Relaxed structures from a DFT study of these cases:
- Ge in place of one Si atom in the top plane of the Si-terminated NiSi2(111) surface
- Ge in place of one Si atom 1.4 Å below the Si-terminated NiSi2(111) surface
- Ge in place of one Si atom 3.0 Å below the Si-terminated NiSi2(111) surface
- Ge in place of one Si atom 4.6 Å below the Si-terminated NiSi2(111) surface

They can include metastable forms, forms that only their symmetry keeps from distorting, and reference structures, such as a clean host or a free molecule. Many lattices were held, and may come from another functional. Learned potentials proposed many of the starting structures, and made any amorphous part.

A slab (1 Ge, 16 Ni and 31 Si atoms), relaxed in rev-vdW-DF2 with the first 16 atoms held:
48
Lattice="7.6835 0 0 -3.8417 6.6541 0 0 0 24.5" pbc="T T F"
Si 0 2.218 5.5
Si 3.842 2.218 5.5
Si -1.921 5.545 5.5
Si 1.921 5.545 5.5
Ni 1.921 1.109 6.284
Ni 5.763 1.109 6.284
Ni 0 4.436 6.284
Ni 3.842 4.436 6.284
Si 0 0 7.068
Si 3.842 0 7.068
Si -1.921 3.327 7.068
Si 1.921 3.327 7.068
Si 1.921 1.109 8.637
Si 5.763 1.109 8.637
Si 0 4.436 8.637
Si 3.842 4.436 8.637
Ni 0 0 9.422
Ni -1.919 3.328 9.42
Ni 1.919 3.328 9.42
Ni 0 6.652 9.42
Si 0 2.218 10.226
Si 3.842 2.218 10.217
Si -1.921 5.545 10.226
Si 1.921 5.545 10.226
Si 0 0 11.781
Si -1.919 3.328 11.78
Si 1.918 3.328 11.78
Si 0 6.652 11.78
Ni 0 2.216 12.585
Ni 3.841 2.218 12.565
Ni -1.923 5.546 12.585
Ni 1.922 5.546 12.585
Si 1.921 1.109 13.355
Si 5.761 1.109 13.355
Si 0 4.436 13.366
Si 3.841 4.435 13.355
Si 3.841 2.218 14.932
Si 0 2.205 14.965
Si -1.933 5.552 14.965
Si 1.932 5.552 14.965
Ni 1.943 1.122 15.662
Ni 5.74 1.122 15.663
Ni -0.001 4.436 15.676
Ni 3.841 4.41 15.662
Si 3.841 0 16.388
Si -1.921 3.327 16.387
Si 1.92 3.327 16.388
Ge 0 0 16.642

A slab (1 Ge, 16 Ni and 31 Si atoms), relaxed in rev-vdW-DF2 with the first 16 atoms held:
48
Lattice="7.6835 0 0 -3.8417 6.6541 0 0 0 24.5" pbc="T T F"
Si 0 2.218 5.5
Si 3.842 2.218 5.5
Si -1.921 5.545 5.5
Si 1.921 5.545 5.5
Ni 1.921 1.109 6.284
Ni 5.763 1.109 6.284
Ni 0 4.436 6.284
Ni 3.842 4.436 6.284
Si 0 0 7.068
Si 3.842 0 7.068
Si -1.921 3.327 7.068
Si 1.921 3.327 7.068
Si 1.921 1.109 8.637
Si 5.763 1.109 8.637
Si 0 4.436 8.637
Si 3.842 4.436 8.637
Ni 0.002 0.001 9.42
Ni 3.84 0.001 9.42
Ni -1.921 3.327 9.424
Ni 1.921 3.325 9.42
Si 0.001 2.218 10.228
Si 3.841 2.218 10.228
Si -1.921 5.546 10.228
Si 1.921 5.545 10.215
Si 0.001 0 11.78
Si 3.841 0 11.78
Si -1.921 3.327 11.781
Si 1.921 3.326 11.78
Ni 1.921 5.545 12.548
Ni 0.002 2.217 12.588
Ni 3.84 2.217 12.588
Ni -1.921 5.547 12.588
Si 1.921 1.109 13.355
Si 5.763 1.125 13.361
Si -0.014 4.428 13.361
Si 3.856 4.428 13.36
Si 0.002 2.217 14.965
Si 3.842 2.217 14.964
Si -1.92 5.546 14.964
Ge 1.922 5.545 14.972
Ni 1.922 1.108 15.672
Ni 5.764 1.144 15.715
Ni -0.03 4.417 15.715
Ni 3.874 4.418 15.715
Si 0.026 0.014 16.444
Si 3.818 0.014 16.444
Si -1.92 3.327 16.431
Si 1.922 3.297 16.444

A slab (1 Ge, 16 Ni and 31 Si atoms), relaxed in rev-vdW-DF2 with the first 16 atoms held:
48
Lattice="7.6835 0 0 -3.8417 6.6541 0 0 0 24.5" pbc="T T F"
Si 0 2.218 5.5
Si 3.842 2.218 5.5
Si -1.921 5.545 5.5
Si 1.921 5.545 5.5
Ni 1.921 1.109 6.284
Ni 5.763 1.109 6.284
Ni 0 4.436 6.284
Ni 3.842 4.436 6.284
Si 0 0 7.068
Si 3.842 0 7.068
Si -1.921 3.327 7.068
Si 1.921 3.327 7.068
Si 1.921 1.109 8.637
Si 5.763 1.109 8.637
Si 0 4.436 8.637
Si 3.842 4.436 8.637
Ni 0 0 9.416
Ni 3.842 0.001 9.422
Ni 1.922 3.326 9.422
Ni 5.761 3.326 9.422
Si 0 2.217 10.233
Si 3.842 2.218 10.237
Si -1.922 5.545 10.233
Si 1.922 5.545 10.233
Si 0 0 11.772
Si 3.841 0.019 11.779
Si 1.937 3.317 11.778
Si 5.746 3.317 11.779
Ni 0 2.174 12.582
Ni 3.841 2.217 12.608
Ni -1.959 5.566 12.583
Ni 1.958 5.566 12.582
Si 1.919 1.108 13.38
Si 5.764 1.108 13.38
Ge 0 4.436 13.386
Si 3.842 4.437 13.38
Si 0.001 2.2 14.995
Si 3.843 2.218 14.978
Si -1.935 5.553 14.995
Si 1.937 5.553 14.995
Ni 1.927 1.111 15.705
Ni 5.759 1.112 15.705
Ni 3.843 4.43 15.705
Ni 0.002 4.436 15.781
Si 0.001 -0.001 16.442
Si 3.843 0.001 16.43
Si 1.924 3.326 16.43
Si 5.763 3.326 16.43

A slab (1 Ge, 16 Ni and 31 Si atoms), relaxed in rev-vdW-DF2 with the first 16 atoms held:
48
Lattice="7.6835 0 0 -3.8417 6.6541 0 0 0 24.5" pbc="T T F"
Si 0 2.218 5.5
Si 3.842 2.218 5.5
Si -1.921 5.545 5.5
Si 1.921 5.545 5.5
Ni 1.921 1.109 6.284
Ni 5.763 1.109 6.284
Ni 0 4.436 6.284
Ni 3.842 4.436 6.284
Si 0 0 7.068
Si 3.842 0 7.068
Si -1.921 3.327 7.068
Si 1.921 3.327 7.068
Si 1.921 1.109 8.637
Si 5.763 1.109 8.637
Si 0 4.436 8.637
Si 3.842 4.436 8.637
Ni 0 0 9.384
Ni 3.842 0.004 9.424
Ni 1.925 3.325 9.424
Ni 5.759 3.325 9.424
Si 0 2.237 10.228
Si 3.842 2.218 10.237
Si -1.904 5.536 10.228
Si 1.905 5.536 10.228
Ge 0 0 11.799
Si -1.919 3.328 11.793
Si 1.919 3.328 11.793
Si 0 6.653 11.793
Ni 3.841 2.218 12.597
Ni 0 2.264 12.626
Ni -1.881 5.522 12.626
Ni 1.881 5.522 12.626
Si 1.937 1.119 13.394
Si 5.746 1.119 13.394
Si 0 4.436 13.41
Si 3.842 4.418 13.394
Si 0 2.222 14.988
Si 3.842 2.218 14.979
Si -1.917 5.543 14.988
Si 1.917 5.543 14.988
Ni 1.922 1.11 15.711
Ni 5.761 1.11 15.711
Ni 0 4.436 15.733
Ni 3.842 4.435 15.711
Si 0 0 16.425
Si 3.842 0.002 16.434
Si 1.923 3.326 16.434
Si 5.761 3.326 16.434
